Relaxed structures: Fm-3m KF(100) on I41/a CaWO4(001)

2 cells of KF(100) on 1 of CaWO4(001), with [010] along [100]; the film is strained by −1.0% and −1.0% in the plane and +0.6% along its normal. The learned potential PET-MAD placed the film on the substrate, for up to three pairs of terminations. DFT then relaxed up to 6 Å on each side of the interface, with the rest of the substrate held and the rest of the film rigid, and the same atoms of each slab alone.

The interface (7 Ca, 14 F, 14 K, 28 O and 7 W atoms), relaxed in r2SCAN+rVV10:
70
Lattice="5.2217 0 0 0 5.2217 0 0 0 50.4" pbc="T T F"
O 4.329 1.166 6.693
O 0.888 4.069 6.692
W 5.217 0.004 7.677
Ca 2.607 2.612 7.701
O 1.287 0.911 8.579
O 3.929 4.314 8.577
O 3.968 1.751 9.491
O 1.252 3.473 9.493
Ca 2.609 0.001 10.432
W 5.221 2.611 10.44
O 0.816 1.363 11.419
O 4.404 3.86 11.419
O 3.429 1.351 12.304
O 1.793 3.87 12.304
Ca 0 0 13.282
W 2.611 2.611 13.282
O 1.351 1.793 14.26
O 3.87 3.429 14.26
O 3.87 0.818 15.119
O 1.351 4.404 15.119
W 2.611 0 16.097
Ca 0 2.611 16.097
O 1.793 1.26 17.075
O 3.429 3.962 17.075
O 4.404 1.26 17.933
O 0.818 3.962 17.933
W 0 0 18.911
Ca 2.611 2.611 18.911
O 1.26 0.818 19.889
O 3.962 4.404 19.889
O 3.994 1.777 20.763
O 1.228 3.444 20.762
Ca 2.611 5.221 21.732
W 0.001 2.61 21.756
O 0.909 1.399 22.722
O 4.312 3.82 22.723
O 3.545 1.283 23.56
O 1.676 3.935 23.557
W 2.61 2.609 24.379
Ca 0 5.219 24.608
O 1.48 1.77 25.436
O 3.739 3.45 25.437
F 0.003 5.217 26.929
K 0.002 2.607 27.61
K 2.614 5.218 27.567
F 2.613 2.607 28.038
F 0.004 2.604 30.398
K 0.005 5.215 30.378
F 2.616 5.216 30.365
K 2.615 2.605 30.477
K 0.005 2.603 33.064
F 2.616 2.603 33.064
F 0.005 5.213 33.064
K 2.616 5.213 33.064
F 0.005 2.603 35.719
K 2.616 2.603 35.719
K 0.005 5.213 35.719
F 2.616 5.213 35.719
K 0.005 2.603 38.373
F 2.616 2.603 38.373
F 0.005 5.213 38.373
K 2.616 5.213 38.373
F 0.008 2.608 41.039
K 2.625 2.61 41.029
K 0.014 5.221 41.029
F 2.619 5.218 41.039
K 0.004 2.602 43.687
F 2.614 2.601 43.663
F 0.003 5.212 43.663
K 2.615 5.213 43.687

The strained slab of Fm-3m KF(100) alone (14 F and 14 K atoms), relaxed in r2SCAN+rVV10:
28
Lattice="5.2217 0 0 0 5.2217 0 0 0 30.24" pbc="T T F"
K 0.006 2.601 7.152
F 2.617 2.6 7.17
F 0.006 5.211 7.17
K 2.617 5.212 7.152
F 0.006 2.601 9.805
K 2.618 2.601 9.812
K 0.007 5.212 9.812
F 2.617 5.212 9.805
K 0.007 2.6 12.465
F 2.618 2.6 12.465
F 0.007 5.211 12.465
K 2.618 5.211 12.465
F 0.007 2.6 15.12
K 2.618 2.6 15.12
K 0.007 5.211 15.12
F 2.618 5.211 15.12
K 0.007 2.6 17.774
F 2.618 2.6 17.774
F 0.007 5.211 17.774
K 2.618 5.211 17.774
F 0.01 2.606 20.44
K 2.627 2.608 20.43
K 0.016 5.219 20.43
F 2.621 5.216 20.44
K 0.006 2.6 23.088
F 2.616 2.599 23.064
F 0.005 5.21 23.064
K 2.617 5.211 23.088
